Relaxed structures from a DFT study of W at the Σ11 (113)[1-10] symmetric tilt grain boundary in fcc Ir

They can include metastable forms and reference structures, such as a clean host or a free molecule. Learned potentials proposed many of the starting structures, and made any amorphous part.

A bicrystal and its third vector (Ir153W), relaxed in r2SCAN:
154
Lattice="9.5158 -4.5086 0.0005 0 9.0173 -0.001 0.0001 -0.0027 25.7674" pbc="T T T"
Ir 7.478 -2.272 0.001
Ir 0.681 2.235 -0.001
Ir 3.399 2.235 -0.001
Ir 6.118 2.236 0
Ir 8.837 2.235 -0.001
Ir 2.04 6.742 0.002
Ir 4.759 6.744 -0.001
Ir 2.04 0.205 1.288
Ir 4.757 0.207 1.29
Ir 7.479 0.206 1.292
Ir 0.681 4.715 1.291
Ir 3.4 4.715 1.292
Ir 6.117 4.715 1.292
Ir 8.839 4.716 1.29
Ir 6.117 -1.836 2.337
Ir 8.838 -1.835 2.341
Ir 2.04 2.672 2.341
Ir 4.758 2.673 2.34
Ir 7.479 2.673 2.336
Ir 0.681 7.182 2.34
Ir 3.399 7.182 2.341
Ir 0.682 0.623 3.555
Ir 3.398 0.623 3.555
Ir 6.118 0.623 3.554
Ir 8.838 0.622 3.556
Ir 2.04 5.13 3.556
Ir 4.758 5.131 3.556
Ir 7.478 5.131 3.554
Ir 4.758 -1.436 4.694
Ir 7.477 -1.436 4.694
Ir 0.68 3.072 4.698
Ir 3.4 3.072 4.697
Ir 6.119 3.073 4.693
Ir 8.838 3.072 4.693
Ir 2.04 7.582 4.699
Ir 8.825 -3.486 5.844
Ir 4.771 1.023 5.843
Ir 2.04 1.031 5.871
Ir 7.478 1.025 5.864
Ir 0.68 5.536 5.864
Ir 3.401 5.536 5.865
Ir 6.119 5.533 5.864
Ir 3.399 -1.018 7.018
Ir 6.12 -1.024 7.024
Ir 8.838 -1.026 7.02
Ir 2.04 3.488 7.019
Ir 4.758 3.483 7.019
Ir 7.477 3.485 7.023
Ir 0.681 7.999 7.016
Ir 7.481 -3.069 8.191
Ir 0.69 1.442 8.2
Ir 3.39 1.442 8.2
Ir 6.115 1.44 8.19
Ir 8.833 1.456 8.179
Ir 2.04 5.931 8.178
Ir 4.763 5.964 8.179
Ir 2.04 -0.613 9.329
Ir 4.756 -0.618 9.329
Ir 7.477 -0.617 9.33
Ir 0.683 3.877 9.325
Ir 3.397 3.877 9.324
Ir 6.119 3.892 9.329
Ir 8.84 3.891 9.328
Ir 6.089 -2.667 10.547
Ir 8.85 -2.667 10.54
Ir 4.746 1.842 10.539
Ir 7.507 1.841 10.546
Ir 0.693 6.346 10.55
W 2.04 1.837 10.565
Ir 3.387 6.346 10.55
Ir 0.687 -0.191 11.585
Ir 3.393 -0.19 11.585
Ir 6.117 -0.203 11.591
Ir 8.838 -0.203 11.593
Ir 2.04 4.278 11.583
Ir 4.758 4.306 11.592
Ir 7.479 4.306 11.59
Ir 7.481 -2.236 12.889
Ir 8.824 2.242 12.898
Ir 0.693 2.282 12.876
Ir 3.387 2.282 12.876
Ir 6.115 2.273 12.888
Ir 2.04 6.814 12.899
Ir 4.772 6.75 12.898
Ir 0.675 -0.206 14.172
Ir 3.406 -0.206 14.173
Ir 6.118 -0.206 14.174
Ir 8.834 -0.212 14.176
Ir 2.04 4.307 14.175
Ir 4.762 4.297 14.175
Ir 7.478 4.303 14.173
Ir 6.12 -2.673 15.233
Ir 8.828 -2.68 15.241
Ir 2.04 1.838 15.221
Ir 4.769 1.829 15.24
Ir 7.476 1.836 15.232
Ir 0.681 6.344 15.218
Ir 3.399 6.344 15.219
Ir 2.04 -0.623 16.441
Ir 4.759 -0.627 16.442
Ir 7.477 -0.625 16.444
Ir 0.681 3.884 16.442
Ir 3.4 3.884 16.441
Ir 6.12 3.884 16.443
Ir 8.838 3.882 16.441
Ir 7.478 -3.075 17.586
Ir 0.682 1.433 17.58
Ir 3.398 1.433 17.58
Ir 6.119 1.434 17.585
Ir 8.839 1.432 17.583
Ir 2.04 5.943 17.582
Ir 4.758 5.941 17.583
Ir 3.399 -1.028 18.749
Ir 8.838 -1.03 18.75
Ir 2.04 3.48 18.749
Ir 4.758 3.479 18.749
Ir 0.681 7.989 18.748
Ir 6.118 -1.029 18.751
Ir 7.478 3.48 18.75
Ir 8.838 -3.488 19.906
Ir 2.04 1.022 19.904
Ir 4.758 1.021 19.905
Ir 7.476 1.022 19.901
Ir 0.681 5.53 19.903
Ir 3.4 5.53 19.903
Ir 6.12 5.531 19.901
Ir 4.759 -1.443 21.072
Ir 7.478 -1.442 21.072
Ir 0.681 3.067 21.071
Ir 3.399 3.067 21.071
Ir 6.118 3.067 21.071
Ir 8.837 3.066 21.071
Ir 2.04 7.576 21.069
Ir 0.68 0.617 22.211
Ir 3.401 0.617 22.211
Ir 6.118 0.618 22.209
Ir 8.838 0.616 22.211
Ir 2.04 5.126 22.212
Ir 4.759 5.125 22.211
Ir 7.478 5.127 22.209
Ir 6.118 -1.84 23.428
Ir 8.838 -1.84 23.426
Ir 2.04 2.668 23.427
Ir 4.759 2.668 23.425
Ir 7.478 2.668 23.427
Ir 0.681 7.176 23.426
Ir 3.399 7.176 23.427
Ir 2.04 0.201 24.474
Ir 4.759 0.201 24.476
Ir 7.477 0.2 24.475
Ir 0.68 4.71 24.476
Ir 3.4 4.71 24.477
Ir 6.12 4.709 24.475
Ir 8.837 4.709 24.476

A bicrystal and its third vector (Ir65W), relaxed in r2SCAN:
66
Lattice="4.0782 -4.5086 0.0016 4.0782 4.5086 -0.0016 -0.0001 -0.0093 25.7764" pbc="T T T"
Ir 4.759 -2.274 0.001
Ir 3.399 2.234 0
Ir 6.118 2.233 0.001
Ir 2.04 0.206 1.288
Ir 4.757 0.207 1.291
Ir 7.479 0.207 1.291
Ir 3.399 -1.834 2.341
Ir 6.118 -1.835 2.338
Ir 4.758 2.674 2.339
Ir 0.682 0.621 3.555
Ir 3.397 0.621 3.555
Ir 6.118 0.622 3.554
Ir 2.04 -1.433 4.697
Ir 4.757 -1.437 4.695
Ir 3.4 3.072 4.693
Ir 3.389 -3.486 5.85
Ir 4.769 1.023 5.848
Ir 2.04 1.035 5.867
Ir 3.394 -1.018 7.023
Ir 6.118 -1.016 7.027
Ir 4.764 3.49 7.021
Ir 4.774 -3.046 8.195
Ir 6.118 1.429 8.188
Ir 3.384 1.463 8.193
Ir 2.04 -0.61 9.329
Ir 4.763 -0.622 9.335
Ir 7.474 -0.622 9.335
Ir 3.429 -2.664 10.552
W 2.04 1.837 10.574
Ir 4.73 1.844 10.55
Ir 0.688 -0.196 11.588
Ir 3.393 -0.196 11.588
Ir 6.119 -0.223 11.592
Ir 4.78 -2.261 12.903
Ir 2.04 -2.214 12.906
Ir 3.379 2.247 12.901
Ir 0.68 -0.22 14.176
Ir 3.401 -0.22 14.177
Ir 6.119 -0.213 14.18
Ir 3.39 -2.689 15.243
Ir 2.04 1.831 15.241
Ir 4.769 1.82 15.242
Ir 4.757 -0.639 16.45
Ir 7.48 -0.639 16.45
Ir 2.04 -0.632 16.452
Ir 4.76 -3.09 17.592
Ir 3.398 1.418 17.59
Ir 6.118 1.422 17.589
Ir 3.4 -1.042 18.759
Ir 6.118 -1.039 18.76
Ir 4.758 3.467 18.757
Ir 3.398 -3.5 19.912
Ir 2.04 1.01 19.911
Ir 4.761 1.009 19.911
Ir 2.04 -1.454 21.08
Ir 4.758 -1.457 21.082
Ir 3.4 3.052 21.08
Ir 0.681 0.602 22.22
Ir 3.398 0.601 22.22
Ir 6.118 0.604 22.217
Ir 3.4 -1.853 23.436
Ir 6.118 -1.852 23.435
Ir 4.758 2.656 23.434
Ir 2.04 0.186 24.482
Ir 4.759 0.188 24.483
Ir 7.477 0.187 24.484

A bicrystal and its third vector (Ir21W), relaxed in r2SCAN:
22
Lattice="2.7188 0 0 1.3594 4.5086 -0.0019 -0.0001 -0.0108 25.8194" pbc="T T T"
Ir 2.039 0.211 1.286
Ir 2.039 2.675 2.33
Ir 0.679 0.623 3.549
Ir 3.398 3.071 4.687
Ir 2.039 1.023 5.837
Ir 2.039 3.495 7.026
Ir 0.679 1.46 8.196
Ir 3.398 3.887 9.335
W 2.039 1.846 10.586
Ir 2.039 4.284 11.61
Ir 3.398 2.265 12.958
Ir 2.039 4.297 14.199
Ir 2.039 1.819 15.291
Ir 3.398 3.866 16.487
Ir 0.679 1.416 17.63
Ir 2.039 3.468 18.796
Ir 2.039 1.009 19.948
Ir 3.398 3.051 21.117
Ir 0.679 0.605 22.257
Ir 2.039 2.657 23.473
Ir 2.039 0.188 24.519
Ir 0.679 2.229 25.816
